Relaxed structures from a DFT study of the C11b MoSi2(110) / 28.2 O atoms per nm² / C11b MoSi2(110) junction

They can include metastable forms and reference structures, such as a clean host or a free molecule. Learned potentials proposed many of the starting structures, and made any amorphous part.

The stack (Mo43O20Si86), relaxed in r2SCAN under constraints:
149
Lattice="9.0348 0 0 4.4962 7.8366 0 0 0 42" pbc="T T F"
Si 1.114 0.645 6.5
Si 5.632 0.645 6.5
Mo 3.383 1.959 6.5
Mo 7.9 1.959 6.5
Si 5.651 3.273 6.5
Si 10.169 3.273 6.5
Si 3.362 4.564 6.5
Si 7.88 4.564 6.5
Mo 5.631 5.877 6.5
Mo 10.148 5.877 6.5
Si 7.899 7.191 6.5
Si 12.417 7.191 6.5
Mo 0 0 8.764
Mo 4.517 0 8.764
Si 2.268 1.314 8.764
Si 6.786 1.314 8.764
Si 4.497 2.604 8.764
Si 9.014 2.604 8.764
Mo 2.248 3.918 8.764
Mo 6.765 3.918 8.764
Si 4.517 5.232 8.764
Si 9.034 5.232 8.764
Si 6.745 6.523 8.764
Si 11.262 6.523 8.764
Si 1.113 0.647 11.043
Si 5.643 0.644 11.026
Mo 3.379 1.957 11.016
Mo 7.898 1.964 11.009
Si 5.644 3.268 11.03
Si 10.162 3.267 11.044
Si 3.37 4.576 11.026
Si 7.891 4.566 11.012
Mo 5.634 5.873 11.013
Mo 10.15 5.877 10.997
Si 7.891 7.186 11.042
Si 12.415 7.194 11.058
Mo 8.993 0.001 13.261
Si 6.746 1.313 13.348
Si 4.464 2.582 13.266
Si 9.035 2.573 13.317
Mo 6.763 3.899 13.251
Mo 11.285 3.928 13.255
Si 4.509 5.215 13.348
Si 9.018 5.222 13.296
Si 6.716 6.546 13.309
Si 11.279 6.531 13.288
Mo 9.018 7.817 13.255
Si 2.234 1.288 13.351
Mo 3.354 1.915 15.488
Mo 5.626 3.227 15.508
Si 10.209 3.31 15.478
Mo 5.653 5.82 15.483
Mo 10.129 5.854 15.476
Si 7.901 7.146 15.458
Si 5.636 0.565 15.639
Mo 7.949 2.006 15.563
Si 3.314 4.548 15.643
Si 7.895 4.59 15.607
Si 12.466 7.135 15.652
O 4.556 7.084 17.084
O 8.592 1.748 17.401
O 2.131 0.833 17.793
Si 0.506 0.596 17.951
Si 9.471 5.766 17.974
O 8.358 4.596 18.432
O 8.797 7.229 18.393
Si 3.408 0.64 18.827
O 4.154 2.066 18.758
O 10.622 5.534 19.109
O 4.022 4.665 19.47
O 0.327 0.57 19.555
O 6.271 3.23 19.568
Si 4.667 3.206 19.805
Si 7.52 4.244 19.772
Si 11.799 5.443 20.172
O 6.806 5.638 20.192
O 2.943 0.373 20.346
O 12.121 6.949 20.666
O 8.472 3.662 20.943
Si 8.844 0.072 20.983
Si 6.988 6.897 21.154
O 4.17 2.806 21.298
O 11.455 4.716 21.557
O 5.528 7.207 21.813
O 8.32 1.256 21.998
O 1.533 2.472 22.07
Si 8.965 2.852 22.276
Si 2.954 3.346 22.314
O 8.078 6.514 22.27
Mo 8.131 0.895 24.147
Mo 8.176 6.09 24.08
Si 3.659 0.874 24.74
Si 5.858 2.178 24.661
Mo 8.186 3.464 24.738
Si 5.934 4.772 24.706
Si 3.609 6.091 24.702
Si 1.378 2.112 24.786
Mo 3.594 3.467 24.796
Si 10.418 4.799 24.751
Mo 5.862 7.385 24.788
Mo 10.415 7.415 24.818
Si 7.043 0.213 26.925
Si 9.249 6.725 26.917
Si 2.507 0.179 26.968
Mo 4.755 1.52 27.012
Mo 9.261 1.502 27.001
Si 2.503 2.825 26.976
Si 7.024 2.799 26.961
Si 4.766 4.132 26.963
Si 9.254 4.14 26.963
Mo 7.019 5.425 27
Mo 11.534 5.424 27.018
Si 4.747 6.748 26.95
Si 3.644 0.862 29.229
Si 8.159 0.862 29.226
Si 1.358 2.159 29.227
Si 5.883 2.16 29.232
Si 5.896 4.781 29.219
Si 10.409 4.783 29.229
Si 3.614 6.078 29.233
Si 8.134 6.077 29.225
Mo 3.628 3.469 29.268
Mo 8.147 3.471 29.259
Mo 5.877 7.389 29.253
Mo 10.393 7.39 29.252
Si 2.495 0.198 31.5
Si 7.012 0.198 31.5
Mo 4.764 1.512 31.5
Mo 9.281 1.512 31.5
Si 2.515 2.825 31.5
Si 7.032 2.825 31.5
Si 4.743 4.116 31.5
Si 9.261 4.116 31.5
Mo 7.012 5.43 31.5
Mo 11.529 5.43 31.5
Si 4.763 6.744 31.5
Si 9.28 6.744 31.5
Si 3.649 0.866 33.764
Si 8.167 0.866 33.764
Si 1.36 2.157 33.764
Si 5.878 2.157 33.764
Mo 3.629 3.471 33.764
Mo 8.146 3.471 33.764
Si 5.897 4.785 33.764
Si 10.415 4.785 33.764
Si 3.608 6.075 33.764
Si 8.126 6.075 33.764
Mo 5.877 7.389 33.764
Mo 10.394 7.389 33.764

The stack (Mo43O20Si86), relaxed in r2SCAN under constraints:
149
Lattice="9.0348 0 0 4.4962 7.8366 0 0 0 42" pbc="T T F"
Si 1.114 0.645 6.5
Si 5.632 0.645 6.5
Mo 3.383 1.959 6.5
Mo 7.9 1.959 6.5
Si 5.651 3.273 6.5
Si 10.169 3.273 6.5
Si 3.362 4.564 6.5
Si 7.88 4.564 6.5
Mo 5.631 5.877 6.5
Mo 10.148 5.877 6.5
Si 7.899 7.191 6.5
Si 12.417 7.191 6.5
Mo 0 0 8.764
Mo 4.517 0 8.764
Si 2.268 1.314 8.764
Si 6.786 1.314 8.764
Si 4.497 2.604 8.764
Si 9.014 2.604 8.764
Mo 2.248 3.918 8.764
Mo 6.765 3.918 8.764
Si 4.517 5.232 8.764
Si 9.034 5.232 8.764
Si 6.745 6.523 8.764
Si 11.262 6.523 8.764
Si 1.117 0.65 11.017
Si 5.635 0.65 11.01
Mo 3.378 1.964 11.014
Mo 7.894 1.973 11.009
Si 5.644 3.276 11.047
Si 3.37 4.564 11.043
Si 7.874 4.563 11.032
Mo 5.632 5.871 11.012
Mo 10.146 5.864 11.009
Si 7.886 7.185 11.033
Si 12.418 7.192 11.036
Si 10.163 3.268 11.059
Mo 9.01 7.836 13.223
Mo 13.518 7.83 13.209
Si 2.277 1.297 13.283
Si 6.771 1.301 13.279
Si 4.537 2.615 13.329
Si 9.03 2.571 13.349
Mo 2.252 3.884 13.324
Mo 6.732 3.917 13.306
Si 8.998 5.215 13.293
Si 11.277 6.524 13.251
Si 6.711 6.556 13.328
Si 4.518 5.23 13.381
Mo 7.786 2.026 15.438
Mo 10.154 5.906 15.429
Si 12.344 7.24 15.402
Si 5.645 0.651 15.517
Mo 3.443 1.917 15.514
Si 7.972 7.173 15.455
Si 10.072 3.445 15.57
Si 3.34 4.618 15.65
Si 7.802 4.62 15.603
Mo 5.623 6.033 15.579
Mo 5.589 3.257 15.86
O 9.7 2.108 16.621
O 5.477 7.324 17.252
Si 1.231 0.985 17.704
O 2.848 1.415 17.73
Si 9.841 6.219 17.907
O 8.566 5.287 18.432
O 9.509 7.782 18.4
O 4.91 2.589 18.741
Si 4.102 1.183 18.805
O 10.985 5.742 18.978
O 9.654 1.37 19.156
O 4.45 5.17 19.319
Si 5.199 3.816 19.792
O 6.779 4.037 19.804
Si 8.167 4.829 19.921
Si 12.203 5.937 19.985
O 12.398 7.545 20.174
O 3.463 0.897 20.26
Si 9.204 0.576 20.495
O 9.219 3.886 20.673
O 8.108 6.144 20.857
O 5.82 7.377 20.931
O 4.676 3.361 21.239
Si 7.401 7.535 21.188
O 12.006 5.324 21.462
O 8.988 1.594 21.781
O 2.177 2.953 21.98
Si 9.59 3.205 22.102
Si 3.499 3.946 22.241
O 7.649 7.756 22.767
Mo 8.756 1.331 23.954
Mo 8.722 6.587 24.06
Si 6.468 2.662 24.478
Mo 8.77 3.938 24.539
Si 6.495 5.223 24.545
Si 11.006 5.303 24.545
Si 4.227 6.569 24.515
Mo 1.972 0.051 24.613
Mo 6.523 0.067 24.635
Si 4.321 1.418 24.621
Si 1.976 2.606 24.618
Mo 4.188 3.978 24.668
Si 9.854 7.228 26.741
Si 3.103 0.685 26.809
Si 7.633 0.706 26.765
Mo 9.86 1.993 26.828
Si 3.096 3.324 26.82
Si 7.627 3.288 26.779
Si 5.363 4.63 26.814
Si 9.851 4.634 26.78
Mo 7.629 5.938 26.78
Si 5.322 7.242 26.8
Mo 5.364 2.02 26.869
Mo 12.125 5.924 26.856
Si 8.727 6.575 29.048
Mo 1.977 0.045 29.086
Mo 6.492 0.051 29.091
Si 4.241 1.36 29.068
Si 8.755 1.36 29.06
Si 1.952 2.654 29.059
Si 6.483 2.659 29.071
Mo 4.223 3.968 29.102
Mo 8.738 3.974 29.083
Si 6.492 5.283 29.062
Si 11.002 5.282 29.064
Si 4.204 6.576 29.068
Si 3.088 0.695 31.335
Si 7.606 0.695 31.335
Mo 5.357 2.009 31.335
Mo 9.874 2.009 31.335
Si 3.108 3.323 31.335
Si 7.625 3.323 31.335
Si 5.336 4.614 31.335
Si 9.854 4.614 31.335
Mo 7.605 5.928 31.335
Mo 12.122 5.928 31.335
Si 5.356 7.241 31.335
Si 9.873 7.241 31.335
Mo 1.974 0.05 33.599
Mo 6.491 0.05 33.599
Si 4.243 1.364 33.599
Si 8.76 1.364 33.599
Si 1.954 2.655 33.599
Si 6.471 2.655 33.599
Mo 4.222 3.968 33.599
Mo 8.74 3.968 33.599
Si 6.491 5.282 33.599
Si 11.008 5.282 33.599
Si 4.202 6.573 33.599
Si 8.719 6.573 33.599

The stack (Mo43O20Si86), relaxed in r2SCAN under constraints:
149
Lattice="9.0348 0 0 4.4962 7.8366 0 0 0 42" pbc="T T F"
Si 1.114 0.645 6.5
Si 5.632 0.645 6.5
Mo 3.383 1.959 6.5
Mo 7.9 1.959 6.5
Si 5.651 3.273 6.5
Si 10.169 3.273 6.5
Si 3.362 4.564 6.5
Si 7.88 4.564 6.5
Mo 5.631 5.877 6.5
Mo 10.148 5.877 6.5
Si 7.899 7.191 6.5
Si 12.417 7.191 6.5
Mo 0 0 8.764
Mo 4.517 0 8.764
Si 2.268 1.314 8.764
Si 6.786 1.314 8.764
Si 4.497 2.604 8.764
Si 9.014 2.604 8.764
Mo 2.248 3.918 8.764
Mo 6.765 3.918 8.764
Si 4.517 5.232 8.764
Si 9.034 5.232 8.764
Si 6.745 6.523 8.764
Si 11.262 6.523 8.764
Si 1.118 0.65 11.028
Si 5.638 0.651 11.025
Mo 3.377 1.959 11.021
Mo 7.894 1.965 11.011
Si 5.643 3.272 11.03
Si 10.162 3.267 11.048
Si 3.368 4.567 11.035
Si 7.879 4.565 11.024
Mo 5.63 5.874 11.011
Mo 10.147 5.869 11.007
Si 7.894 7.187 11.035
Si 12.42 7.197 11.043
Mo 13.522 7.829 13.229
Si 2.268 1.293 13.321
Si 6.742 1.299 13.336
Si 4.516 2.608 13.293
Si 9.012 2.567 13.319
Mo 2.24 3.9 13.309
Mo 6.757 3.936 13.253
Si 4.516 5.237 13.348
Si 9.011 5.214 13.275
Si 6.717 6.547 13.323
Si 11.278 6.538 13.259
Mo 9.039 7.835 13.254
Si 7.956 7.141 15.423
Si 12.369 7.205 15.439
Mo 3.511 1.898 15.492
Mo 7.803 1.995 15.461
Si 5.644 3.338 15.548
Si 10.056 3.464 15.529
Si 7.827 4.593 15.539
Mo 10.171 5.882 15.451
Si 3.365 4.569 15.583
Mo 5.641 5.987 15.561
Mo 5.636 0.689 15.964
O 9.784 2.097 16.533
O 5.555 7.34 17.242
Si 1.281 1.007 17.675
O 2.877 1.496 17.748
Si 9.865 6.305 17.908
O 5.207 0.217 18.064
O 8.507 5.699 18.625
Si 4.184 1.312 18.732
O 4.931 2.721 18.798
O 9.658 1.461 19.092
O 10.954 5.927 19.059
O 4.41 5.274 19.332
Si 5.212 3.954 19.816
O 6.78 4.227 19.812
Si 12.208 6.067 20.036
Si 8.152 5.02 20.054
O 3.716 0.783 20.157
O 12.433 7.668 20.202
Si 9.259 0.687 20.46
O 9.2 3.985 20.682
O 5.907 7.499 20.824
O 8.066 6.182 21.177
Si 7.461 7.659 21.212
O 4.718 3.495 21.278
O 12.044 5.466 21.524
O 9.063 1.669 21.773
O 2.203 3.083 21.882
Si 9.624 3.291 22.107
Si 3.502 4.045 22.256
O 3.104 0.479 22.661
Mo 8.826 1.307 23.948
Mo 4.359 1.326 23.982
Si 6.553 2.668 24.536
Si 6.611 5.271 24.542
Si 4.301 6.561 24.506
Mo 2.084 0.052 24.615
Mo 8.862 3.897 24.582
Si 11.117 5.282 24.614
Si 8.867 6.495 24.609
Mo 6.6 0.091 24.664
Si 2.067 2.619 24.714
Mo 4.273 3.928 24.67
Si 3.238 0.683 26.723
Si 7.749 0.679 26.775
Mo 5.456 1.98 26.848
Si 7.721 3.27 26.804
Si 5.464 4.602 26.836
Si 9.959 4.583 26.83
Si 5.433 7.217 26.825
Mo 9.958 1.962 26.857
Si 3.215 3.281 26.851
Mo 7.711 5.895 26.852
Mo 12.227 5.891 26.869
Si 9.976 7.227 26.852
Mo 2.079 0.013 29.111
Mo 6.596 0.017 29.113
Si 4.34 1.326 29.075
Si 8.858 1.324 29.091
Si 2.057 2.611 29.08
Si 6.579 2.62 29.075
Mo 4.327 3.933 29.119
Mo 8.844 3.934 29.113
Si 6.592 5.246 29.096
Si 11.108 5.244 29.096
Si 4.311 6.543 29.093
Si 8.824 6.546 29.091
Si 3.193 0.66 31.359
Si 7.71 0.66 31.359
Mo 5.461 1.973 31.359
Mo 9.979 1.973 31.359
Si 3.212 3.287 31.359
Si 7.73 3.287 31.359
Si 5.441 4.578 31.359
Si 9.958 4.578 31.359
Mo 7.709 5.892 31.359
Mo 12.227 5.892 31.359
Si 5.46 7.206 31.359
Si 9.978 7.206 31.359
Mo 2.078 0.014 33.623
Mo 6.596 0.014 33.623
Si 4.347 1.328 33.623
Si 8.864 1.328 33.623
Si 2.058 2.619 33.623
Si 6.575 2.619 33.623
Mo 4.326 3.933 33.623
Mo 8.844 3.933 33.623
Si 6.595 5.246 33.623
Si 11.112 5.246 33.623
Si 4.306 6.537 33.623
Si 8.823 6.537 33.623

The stack (Mo43O20Si86), relaxed in r2SCAN under constraints:
149
Lattice="9.0348 0 0 4.4962 7.8366 0 0 0 42" pbc="T T F"
Si 1.114 0.645 6.5
Si 5.632 0.645 6.5
Mo 3.383 1.959 6.5
Mo 7.9 1.959 6.5
Si 5.651 3.273 6.5
Si 10.169 3.273 6.5
Si 3.362 4.564 6.5
Si 7.88 4.564 6.5
Mo 5.631 5.877 6.5
Mo 10.148 5.877 6.5
Si 7.899 7.191 6.5
Si 12.417 7.191 6.5
Mo 0 0 8.764
Mo 4.517 0 8.764
Si 2.268 1.314 8.764
Si 6.786 1.314 8.764
Si 4.497 2.604 8.764
Si 9.014 2.604 8.764
Mo 2.248 3.918 8.764
Mo 6.765 3.918 8.764
Si 4.517 5.232 8.764
Si 9.034 5.232 8.764
Si 6.745 6.523 8.764
Si 11.262 6.523 8.764
Si 1.121 0.649 11.024
Si 5.637 0.646 11.035
Mo 3.374 1.962 11.014
Mo 7.894 1.963 11.012
Si 5.643 3.266 11.024
Si 10.161 3.267 11.046
Si 3.365 4.568 11.027
Si 7.882 4.566 11.023
Mo 5.632 5.873 11.008
Mo 10.148 5.869 11.004
Si 12.417 7.197 11.048
Si 7.894 7.187 11.052
Mo 6.763 3.919 13.242
Mo 13.518 7.835 13.227
Si 2.273 1.291 13.338
Si 4.502 2.592 13.289
Si 9.012 2.556 13.315
Mo 11.267 3.915 13.297
Si 4.514 5.236 13.301
Si 9.01 5.234 13.276
Si 6.725 6.553 13.336
Si 11.274 6.56 13.285
Mo 9.018 7.833 13.26
Si 6.742 1.291 13.361
Mo 3.442 1.944 15.502
Mo 7.844 1.992 15.493
Si 5.634 3.285 15.461
Si 9.983 3.531 15.462
Si 3.358 4.61 15.521
Si 7.831 4.619 15.523
Mo 5.642 5.839 15.465
Mo 10.177 5.944 15.477
Si 7.897 7.183 15.525
Si 12.456 7.213 15.484
Mo 5.661 0.658 16.065
O 9.877 2.345 16.723
O 3.107 2.068 17.744
O 5.474 0.899 17.927
Si 10.201 5.656 18.086
Si 1.6 2.605 18.185
O 10.801 4.144 18.51
Si 4.471 1.885 18.678
O 8.676 5.599 18.739
O 5.21 3.284 18.908
O 10.994 6.564 19.221
O 9.937 1.831 19.4
O 4.394 5.705 19.456
O 3.843 1.254 19.979
Si 5.239 4.455 20.03
Si 12.242 6.511 20.225
O 6.72 4.963 20.278
Si 8.253 5.395 20.286
O 8.243 0.197 20.463
Si 9.532 1.073 20.789
O 9.076 4.264 21.05
Si 3.407 0.379 21.236
O 8.488 6.736 21.155
O 1.792 0.242 21.275
O 4.624 3.881 21.394
O 12.018 5.847 21.688
O 9.098 1.981 22.102
O 2.159 3.455 22.161
Si 3.472 4.424 22.445
O 4.053 1.167 22.467
Si 9.582 3.602 22.45
Mo 4.254 1.573 24.262
Mo 8.782 1.578 24.271
Si 6.47 2.94 24.82
Si 4.218 6.844 24.778
Mo 4.201 4.224 24.934
Mo 8.794 4.201 24.878
Si 6.52 5.543 24.865
Si 11.033 5.564 24.911
Si 8.724 6.811 24.88
Mo 1.982 0.325 24.996
Mo 6.541 0.356 24.976
Si 2.011 2.876 24.972
Si 3.182 0.965 27.07
Si 7.689 0.963 27.063
Si 3.155 3.563 27.125
Si 7.655 3.553 27.095
Si 5.392 4.875 27.118
Si 9.896 4.864 27.116
Si 5.376 7.501 27.139
Si 9.912 7.515 27.146
Mo 5.401 2.271 27.164
Mo 9.897 2.253 27.156
Mo 7.657 6.172 27.162
Mo 12.169 6.174 27.162
Mo 2.02 0.297 29.408
Mo 6.537 0.299 29.415
Si 4.282 1.611 29.381
Si 8.796 1.61 29.384
Si 1.999 2.901 29.379
Si 6.52 2.904 29.37
Mo 4.265 4.217 29.42
Mo 8.785 4.217 29.417
Si 6.528 5.524 29.392
Si 11.045 5.528 29.386
Si 4.247 6.825 29.39
Si 8.768 6.826 29.39
Si 3.133 0.943 31.657
Si 7.65 0.943 31.657
Mo 5.401 2.256 31.657
Mo 9.919 2.256 31.657
Si 3.152 3.57 31.657
Si 7.67 3.57 31.657
Si 5.381 4.861 31.657
Si 9.898 4.861 31.657
Mo 7.649 6.175 31.657
Mo 12.167 6.175 31.657
Si 5.4 7.489 31.657
Si 9.918 7.489 31.657
Mo 2.018 0.297 33.921
Mo 6.536 0.297 33.921
Si 4.287 1.611 33.921
Si 8.804 1.611 33.921
Si 1.998 2.902 33.921
Si 6.515 2.902 33.921
Mo 4.266 4.216 33.921
Mo 8.784 4.216 33.921
Si 6.535 5.529 33.921
Si 11.052 5.529 33.921
Si 4.246 6.82 33.921
Si 8.763 6.82 33.921

The stack (Mo43O20Si86), relaxed in r2SCAN under constraints:
149
Lattice="9.0348 0 0 4.4962 7.8366 0 0 0 42" pbc="T T F"
Si 1.114 0.645 6.5
Si 5.632 0.645 6.5
Mo 3.383 1.959 6.5
Mo 7.9 1.959 6.5
Si 5.651 3.273 6.5
Si 10.169 3.273 6.5
Si 3.362 4.564 6.5
Si 7.88 4.564 6.5
Mo 5.631 5.877 6.5
Mo 10.148 5.877 6.5
Si 7.899 7.191 6.5
Si 12.417 7.191 6.5
Mo 0 0 8.764
Mo 4.517 0 8.764
Si 2.268 1.314 8.764
Si 6.786 1.314 8.764
Si 4.497 2.604 8.764
Si 9.014 2.604 8.764
Mo 2.248 3.918 8.764
Mo 6.765 3.918 8.764
Si 4.517 5.232 8.764
Si 9.034 5.232 8.764
Si 6.745 6.523 8.764
Si 11.262 6.523 8.764
Si 5.626 0.646 11.045
Si 1.132 0.653 11.047
Mo 3.383 1.959 11.011
Mo 7.9 1.97 11.009
Si 5.642 3.271 11.024
Si 10.169 3.267 11.03
Si 3.366 4.561 11.033
Si 7.88 4.572 11.042
Mo 5.635 5.874 11.018
Mo 10.145 5.876 11.004
Si 7.888 7.189 11.033
Si 12.414 7.191 11.011
Mo 4.54 0.009 13.237
Si 6.79 1.323 13.247
Mo 13.527 7.835 13.244
Si 9.038 2.628 13.307
Mo 2.258 3.909 13.259
Mo 6.773 3.928 13.295
Si 4.529 5.235 13.269
Si 9.021 5.251 13.304
Si 11.279 6.512 13.261
Si 2.292 1.29 13.374
Si 4.494 2.604 13.373
Si 6.773 6.546 13.412
Si 5.677 0.645 15.362
Mo 7.882 1.973 15.423
Si 3.387 4.607 15.442
Mo 10.179 5.836 15.44
Si 1.055 0.653 15.53
Mo 5.629 5.924 15.514
Si 12.449 7.225 15.486
Si 10.182 3.223 15.619
Si 5.661 3.27 15.613
Mo 3.414 2.078 15.679
Mo 7.955 4.577 15.676
O 7.143 5.867 17.038
O 3.641 0.565 17.294
O 9.593 6.187 17.696
Si 8.088 6.941 17.875
Si 3.198 3.247 17.996
O 2.844 4.896 18.079
O 1.92 2.457 18.649
Si 10.924 6.046 18.666
O 11.566 7.514 18.706
O 4.425 3.179 19.074
O 6.847 2.285 19.29
O 7.702 6.825 19.462
O 9.066 0.848 19.697
Si 7.443 0.846 19.774
Si 10.159 2.001 19.961
Si 5.73 3.249 20.006
O 10.475 5.656 20.143
O 6.211 4.806 20.158
O 9.291 3.279 20.438
Si 7.184 5.952 20.73
O 2.162 1.582 21.097
Si 9.755 4.638 21.14
O 6.847 0.518 21.239
O 5.489 2.716 21.508
O 8.385 5.321 21.63
O 6.534 6.942 21.894
O 4.3 0.481 22.028
Si 2.695 0.676 22.328
Si 5.763 1.262 22.279
O 10.8 4.308 22.308
Mo 10.938 3.897 24.118
Mo 6.38 6.534 24.084
Si 8.707 2.585 24.709
Si 6.393 3.909 24.703
Si 10.937 6.526 24.746
Si 13.139 7.821 24.666
Mo 1.923 1.261 24.762
Mo 6.375 1.288 24.79
Si 4.158 2.611 24.755
Mo 4.163 5.227 24.817
Mo 8.638 5.201 24.811
Si 8.648 7.755 24.8
Si 2.991 4.536 26.917
Si 5.281 5.861 26.928
Si 0.765 0.611 26.974
Si 5.282 0.638 26.98
Si 7.541 1.943 26.962
Si 2.998 1.951 26.973
Mo 5.277 3.235 27.023
Mo 9.797 3.235 27.008
Si 7.522 4.559 26.961
Si 9.782 5.828 26.978
Mo 7.501 7.151 27.013
Mo 12.029 7.169 27.017
Si 4.151 2.595 29.236
Si 8.671 2.592 29.226
Si 6.39 3.889 29.239
Si 10.91 3.889 29.23
Si 6.395 6.51 29.234
Si 10.917 6.51 29.236
Si 8.631 7.807 29.232
Si 13.155 7.808 29.239
Mo 1.888 1.282 29.267
Mo 6.404 1.28 29.275
Mo 4.134 5.202 29.259
Mo 8.653 5.2 29.26
Si 0.773 0.637 31.508
Si 5.29 0.637 31.508
Si 3.001 1.928 31.508
Si 7.518 1.928 31.508
Mo 5.27 3.241 31.508
Mo 9.787 3.241 31.508
Si 3.021 4.555 31.508
Si 7.538 4.555 31.508
Si 5.249 5.846 31.508
Si 9.767 5.846 31.508
Mo 7.518 7.16 31.508
Mo 12.035 7.16 31.508
Mo 1.887 1.282 33.772
Mo 6.404 1.282 33.772
Si 4.155 2.596 33.772
Si 8.673 2.596 33.772
Si 6.384 3.887 33.772
Si 10.901 3.887 33.772
Mo 4.135 5.201 33.772
Mo 8.652 5.201 33.772
Si 6.403 6.514 33.772
Si 10.921 6.514 33.772
Si 8.632 7.805 33.772
Si 13.149 7.805 33.772

The stack (Mo44O20Si88), relaxed in r2SCAN under constraints:
152
Lattice="9.0348 0 0 4.4962 7.8366 0 0 0 42" pbc="T T F"
Si 1.114 0.645 6.5
Si 5.632 0.645 6.5
Mo 3.383 1.959 6.5
Mo 7.9 1.959 6.5
Si 5.651 3.273 6.5
Si 10.169 3.273 6.5
Si 3.362 4.564 6.5
Si 7.88 4.564 6.5
Mo 5.631 5.877 6.5
Mo 10.148 5.877 6.5
Si 7.899 7.191 6.5
Si 12.417 7.191 6.5
Mo 0 0 8.764
Mo 4.517 0 8.764
Si 2.268 1.314 8.764
Si 6.786 1.314 8.764
Si 4.497 2.604 8.764
Si 9.014 2.604 8.764
Mo 2.248 3.918 8.764
Mo 6.765 3.918 8.764
Si 4.517 5.232 8.764
Si 9.034 5.232 8.764
Si 6.745 6.523 8.764
Si 11.262 6.523 8.764
Si 1.119 0.651 11.036
Si 5.635 0.655 11.029
Mo 3.383 1.959 11.006
Mo 7.899 1.959 11.002
Si 5.643 3.272 11.046
Si 3.367 4.56 11.043
Si 7.887 4.563 11.037
Mo 5.629 5.875 11.002
Mo 10.149 5.878 11.007
Si 7.893 7.19 11.029
Si 12.416 7.188 11.033
Si 10.167 3.268 11.051
Mo 0.004 0.009 13.257
Mo 4.499 0 13.252
Si 2.27 1.318 13.326
Si 6.779 1.317 13.305
Si 4.5 2.622 13.346
Si 9.041 2.61 13.33
Mo 2.247 3.917 13.268
Mo 6.777 3.919 13.257
Si 4.468 5.203 13.344
Si 9.024 5.222 13.307
Si 6.75 6.529 13.271
Si 11.255 6.508 13.275
Mo 10.185 5.847 15.439
Mo 5.529 5.881 15.442
Si 12.338 7.186 15.449
Si 5.629 0.623 15.524
Mo 7.887 1.92 15.487
Si 7.905 7.178 15.532
Si 1.106 0.651 15.572
Mo 3.459 1.973 15.552
Si 5.697 3.281 15.605
Si 7.861 4.532 15.57
Si 10.222 3.267 15.654
Mo 3.409 4.57 16.194
Si 4.708 6.402 17.825
Si 7.467 1.196 17.935
Si 4.239 1.439 18.087
O 5.832 0.961 18.226
O 3.741 5.038 18.25
O 12.789 7.616 18.368
O 6.085 6.13 18.633
O 3.411 0.176 18.749
O 7.892 2.201 19.173
O 3.971 2.641 19.22
O 8.6 5.549 19.44
Si 7.397 6.65 19.421
Si 3.524 4.127 19.624
O 10.979 4.306 19.948
Si 9.568 4.852 20.547
O 0.734 1.17 20.674
Si 8.431 2.091 20.678
O 4.474 4.757 20.79
O 6.827 6.867 20.927
O 8.807 3.582 21.204
Si 1.764 0.367 21.616
O 7.31 1.507 21.708
O 9.813 5.935 21.716
O 3.081 1.232 21.94
Si 4.334 4.877 22.422
O 12.203 5.98 22.7
O 3.737 3.444 22.853
O 0.933 0.033 22.976
Si 10.611 6.217 23.111
Si 6.653 1.84 23.182
Si 3.731 1.876 23.279
O 5.666 5.096 23.357
Mo 7.262 3.996 24.538
Mo 5.393 0.228 24.703
Mo 0.792 0.228 24.814
Si 9.729 2.84 25.446
Mo 7.524 1.462 25.535
Si 2.96 4.059 25.488
Mo 5.294 5.413 25.508
Mo 9.826 5.387 25.451
Si 7.603 6.68 25.537
Mo 2.971 1.47 25.579
Si 5.267 2.755 25.638
Si 12.091 6.732 25.555
Si 8.645 4.762 27.62
Si 1.849 0.811 27.704
Si 6.391 0.825 27.696
Si 8.674 2.143 27.741
Mo 6.418 3.466 27.737
Si 4.144 4.772 27.723
Si 6.394 6.067 27.704
Si 10.876 6.063 27.69
Si 4.133 2.118 27.775
Mo 10.923 3.447 27.754
Mo 8.651 7.381 27.761
Mo 13.168 7.367 27.773
Si 0.756 0.184 29.999
Si 5.273 0.184 29.996
Mo 3.017 1.498 30.023
Mo 7.534 1.502 30.007
Si 5.292 2.812 29.976
Si 9.8 2.811 29.98
Si 2.999 4.106 29.993
Si 7.53 4.11 29.985
Mo 5.269 5.41 30.008
Mo 9.784 5.414 30.01
Si 7.535 6.725 29.957
Si 12.045 6.727 29.97
Si 1.906 0.852 32.254
Si 6.423 0.852 32.254
Si 4.134 2.143 32.254
Si 8.652 2.143 32.254
Mo 6.403 3.457 32.254
Mo 10.92 3.457 32.254
Si 4.154 4.771 32.254
Si 8.671 4.771 32.254
Si 6.382 6.061 32.254
Si 10.9 6.061 32.254
Mo 8.651 7.375 32.254
Mo 13.168 7.375 32.254
Si 0.751 0.184 34.518
Si 5.269 0.184 34.518
Mo 3.02 1.498 34.518
Mo 7.537 1.498 34.518
Si 5.288 2.812 34.518
Si 9.806 2.812 34.518
Si 2.999 4.102 34.518
Si 7.517 4.102 34.518
Mo 5.268 5.416 34.518
Mo 9.785 5.416 34.518
Si 7.536 6.73 34.518
Si 12.054 6.73 34.518
